Relaxed surfaces of HfZr2N (C2221)

Miller indices refer to the conventional cell with roughly a = 5.6 Å, b = 9.8 Å, c = 5.2 Å. A slab's termination, or an adsorbate's site, needn't be the most stable one. Unless it was free, the lattice is the bulk crystal's, which may come from another functional.

A (131) slab (10 Hf, 10 N and 20 Zr atoms), relaxed in r2SCAN with the first 16 atoms held:
40
Lattice="7.6837 0 0 1.4947 7.5755 0 0 0 26.4024" pbc="T T F"
N 6.533 1.136 11.478
Hf 6.428 7.497 12.449
Zr 8.586 4.845 12.467
Zr 2.884 2.332 12.56
N 2.721 0.071 12.695
Zr 0.475 0.335 12.848
Zr 3.958 5.403 12.945
Hf 6.112 2.748 12.961
N 2.432 4.063 13.953
Zr 2.991 0.197 14.942
Hf 0.833 2.849 14.924
Zr 6.467 5.26 15.035
N 6.304 2.998 15.17
Zr 4.058 3.262 15.323
Zr 6.046 0.755 15.42
Hf 2.012 5.676 15.436
N 4.804 1.841 7.627
Zr 2.945 6.643 7.646
Hf 6.952 1.662 7.658
Zr 4.919 4.073 7.686
Zr 2.571 1.974 8.01
Zr 5.978 7.186 8.029
Hf 8.141 4.538 8.08
N 4.472 5.811 9.002
Zr 4.989 1.932 10.031
Hf 2.864 4.588 9.978
Zr 8.498 7.017 10.018
N 8.328 4.717 10.212
Zr 6.071 4.993 10.368
Zr 8.073 2.463 10.452
Hf 4.029 7.429 10.489
N 6.007 6.971 16.412
Zr 0.875 0.546 17.445
Zr 6.39 3.161 17.419
Hf 4.381 5.825 17.362
Hf 4.09 1.011 17.749
Zr 7.631 6.172 17.697
N 2.187 5.909 17.816
Zr 2.107 3.713 17.859
N 0.527 2.502 18.071

A (312) slab (14 Hf, 14 N and 28 Zr atoms), relaxed in r2SCAN with the first 22 atoms held:
56
Lattice="7.6837 0 0 -0.4421 12.3844 0 0 0 25.4148" pbc="T T F"
N 6.533 3.054 10.687
Zr 6.046 7.008 10.903
Zr 0.871 9.102 10.96
Zr 0.475 4.456 11.43
Zr 2.991 6.554 11.481
N 2.721 4.314 11.7
Hf 4.933 4.075 11.86
Hf 2.529 2.117 12.041
N 4.521 8.071 12.201
Zr 4.034 12.025 12.417
Zr 6.985 1.734 12.474
Zr 6.146 9.473 12.944
Zr 0.978 11.571 12.995
N 0.708 9.33 13.214
Hf 2.921 9.092 13.373
Hf 0.517 7.134 13.555
N 2.95 0.703 13.714
Zr 2.463 4.657 13.931
Zr 4.972 6.751 13.988
Zr 4.576 2.105 14.458
Zr 7.091 4.203 14.509
N 6.822 1.963 14.728
Hf 0.011 11.702 7.662
Zr 1.975 9.418 8.022
Zr 4.525 11.284 8.071
Zr 4.148 7.004 8.423
N 6.307 6.59 8.496
Zr 6.6 8.928 8.498
N 2.613 5.734 8.594
Hf 0.765 6.528 8.917
Hf 6.127 4.498 9.1
N 0.408 10.419 9.246
Zr 2.9 3.933 9.489
Zr 0.398 1.949 9.557
Zr 2.047 11.847 9.926
Zr 5.04 1.554 9.985
N 4.292 11.707 10.164
Hf 6.519 11.469 10.393
Hf 4.095 9.455 10.497
Hf 1.378 1.745 14.916
Hf 6.194 12.16 15.041
N 0.959 5.739 15.202
Zr 0.443 9.635 15.443
Zr 2.974 11.701 15.476
Zr 2.609 7.112 15.954
Zr 5.19 9.269 16.041
Hf 7.043 6.732 16.295
Hf 4.564 4.867 16.402
N 4.87 7.034 16.373
N 6.696 10.75 16.796
Zr 6.661 2.232 16.914
Zr 1.431 4.446 16.9
Zr 3.457 1.913 17.343
Zr 0.613 12.129 17.359
N 2.95 12.296 17.698
Hf 4.983 11.789 17.772
